Relaxed crystal structures

LiB (R-3m), relaxed in r2SCAN+rVV10:
{"group": "R-3m", "cell": {"a": 3.042, "c": 16.91}, "sites": [["B", "6c", 0, 0, 0.1667], ["Li", "6c", 0, 0, 0.4172]]}

NaAg (Fd-3m), relaxed in r2SCAN+rVV10:
{"group": "Fd-3m", "origin": 2, "cell": {"a": 6.872}, "sites": [["Na", "8a", 0.125, 0.125, 0.125], ["Ag", "8b", 0.375, 0.375, 0.375]]}

CsPt (R-3m), relaxed in optB86b-vdW:
{"group": "R-3m", "cell": {"a": 4.471, "c": 24.212}, "sites": [["Pt", "6c", 0, 0, 0.1667], ["Cs", "6c", 0, 0, 0.4053]]}

CsNa (Fd-3m), relaxed in r2SCAN+rVV10:
{"group": "Fd-3m", "origin": 2, "cell": {"a": 10.099}, "sites": [["Cs", "8a", 0.125, 0.125, 0.125], ["Na", "8b", 0.375, 0.375, 0.375]]}

SrCu (R-3m), relaxed in r2SCAN+rVV10:
{"group": "R-3m", "cell": {"a": 4.27, "c": 23.234}, "sites": [["Cu", "6c", 0, 0, 0.1669], ["Sr", "6c", 0, 0, 0.414]]}

BaZn (R-3m), relaxed in optB86b-vdW:
{"group": "R-3m", "cell": {"a": 4.659, "c": 23.963}, "sites": [["Zn", "6c", 0, 0, 0.1664], ["Ba", "6c", 0, 0, 0.4142]]}

CsCd (R-3m), relaxed in r2SCAN+rVV10:
{"group": "R-3m", "cell": {"a": 5.132, "c": 29.524}, "sites": [["Cd", "6c", 0, 0, 0.1667], ["Cs", "6c", 0, 0, 0.4127]]}

RaCu (R-3m), relaxed in optB86b-vdW:
{"group": "R-3m", "cell": {"a": 4.479, "c": 24.957}, "sites": [["Cu", "6c", 0, 0, 0.1668], ["Ra", "6c", 0, 0, 0.4144]]}

CsCd (R-3m), relaxed in optB86b-vdW:
{"group": "R-3m", "cell": {"a": 5.167, "c": 27.965}, "sites": [["Cd", "6c", 0, 0, 0.1668], ["Cs", "6c", 0, 0, 0.4095]]}
